Relaxed structures: Fe7Pt

One point defect at a time was put into Fe7Pt: Fe vacancy (next to 8 Fe); Fe vacancy (next to 6 Fe and 2 Pt); N interstitial. The perfect cell has 32 atoms. Its lattice was held, and the atoms relaxed.

Fe7Pt (Im-3m), spin-polarized, relaxed in r2SCAN:
{"group": "Im-3m", "cell": {"a": 5.822}, "sites": [["Fe", "6b", 0, 0, 0.5], ["Fe", "8c", 0.25, 0.25, 0.25], ["Pt", "2a", 0, 0, 0]]}

Fe7Pt (Im-3m), spin-polarized, relaxed in PBEsol:
{"group": "Im-3m", "cell": {"a": 5.754}, "sites": [["Fe", "6b", 0, 0, 0.5], ["Fe", "8c", 0.25, 0.25, 0.25], ["Pt", "2a", 0, 0, 0]]}

A neutral Fe vacancy (next to 8 Fe) in Fe7Pt (Im-3m), 32-atom cell, spin-polarized, relaxed in r2SCAN:
{"group": "I4/mmm", "cell": {"a": 8.234, "c": 11.644}, "sites": [["Fe", "2a", 0, 0, 0], ["Fe", "4d", 0, 0.5, 0.25], ["Fe", "8f", 0.25, 0.25, 0.25], ["Fe", "8h", 0.2471, 0.2471, 0], ["Fe", "16n", 0, 0.2418, 0.3798], ["Fe", "16n", 0, 0.2515, 0.1257], ["Pt", "4c", 0, 0.5, 0], ["Pt", "4e", 0, 0, 0.2482]]}

A neutral Fe vacancy (next to 8 Fe) in Fe7Pt (Im-3m), 32-atom cell, spin-polarized, relaxed in PBEsol:
{"group": "I4/mmm", "cell": {"a": 8.138, "c": 11.508}, "sites": [["Fe", "2a", 0, 0, 0], ["Fe", "4d", 0, 0.5, 0.25], ["Fe", "8f", 0.25, 0.25, 0.25], ["Fe", "8h", 0.2476, 0.2476, 0], ["Fe", "16n", 0, 0.2439, 0.3787], ["Fe", "16n", 0, 0.2509, 0.1255], ["Pt", "4c", 0, 0.5, 0], ["Pt", "4e", 0, 0, 0.2489]]}

A neutral Fe vacancy (next to 6 Fe and 2 Pt) in Fe7Pt (Im-3m), 32-atom cell, spin-polarized, relaxed in r2SCAN:
{"group": "R-3m", "cell": {"a": 8.234, "c": 20.169}, "sites": [["Fe", "3b", 0, 0, 0.5], ["Fe", "6c", 0, 0, 0.2474], ["Fe", "9d", 0, 0.5, 0.5], ["Fe", "9e", 0, 0.5, 0], ["Fe", "18h", 0.0004, 0.5002, 0.2491], ["Fe", "18h", 0.0006, 0.5003, 0.8754], ["Fe", "18h", 0.0093, 0.5047, 0.6259], ["Pt", "6c", 0, 0, 0.1212], ["Pt", "6c", 0, 0, 0.3738]]}

A neutral Fe vacancy (next to 6 Fe and 2 Pt) in Fe7Pt (Im-3m), 32-atom cell, spin-polarized, relaxed in PBEsol:
{"group": "R-3m", "cell": {"a": 8.138, "c": 19.933}, "sites": [["Fe", "3b", 0, 0, 0.5], ["Fe", "6c", 0, 0, 0.2477], ["Fe", "9d", 0, 0.5, 0.5], ["Fe", "9e", 0, 0.5, 0], ["Fe", "18h", 0.0002, 0.5001, 0.2496], ["Fe", "18h", 0.0006, 0.5003, 0.8749], ["Fe", "18h", 0.0039, 0.502, 0.6255], ["Pt", "6c", 0, 0, 0.1202], ["Pt", "6c", 0, 0, 0.3746]]}

A neutral N interstitial in Fe7Pt (Im-3m), 32-atom cell, spin-polarized, relaxed in r2SCAN:
{"group": "I-42m", "cell": {"a": 8.234, "c": 11.644}, "sites": [["Fe", "4e", 0, 0, 0.1535], ["Fe", "4e", 0, 0, 0.3778], ["Fe", "8f", 0, 0.2453, 0], ["Fe", "8g", 0, 0.2505, 0.5], ["Fe", "8h", 0, 0.5, 0.1222], ["Fe", "8i", 0.2499, 0.2499, 0.8749], ["Fe", "16j", 0.0011, 0.2552, 0.253], ["N", "2a", 0, 0, 0], ["Pt", "8i", 0.2494, 0.2494, 0.6259]]}

A neutral N interstitial in Fe7Pt (Im-3m), 32-atom cell, spin-polarized, relaxed in PBEsol:
{"group": "I-42m", "cell": {"a": 8.138, "c": 11.508}, "sites": [["Fe", "4e", 0, 0, 0.1524], ["Fe", "4e", 0, 0, 0.3783], ["Fe", "8f", 0, 0.2424, 0], ["Fe", "8g", 0, 0.2514, 0.5], ["Fe", "8h", 0, 0.5, 0.1224], ["Fe", "8i", 0.2491, 0.2491, 0.8746], ["Fe", "16j", 0.0024, 0.2547, 0.2526], ["N", "2a", 0, 0, 0], ["Pt", "8i", 0.2479, 0.2479, 0.6256]]}
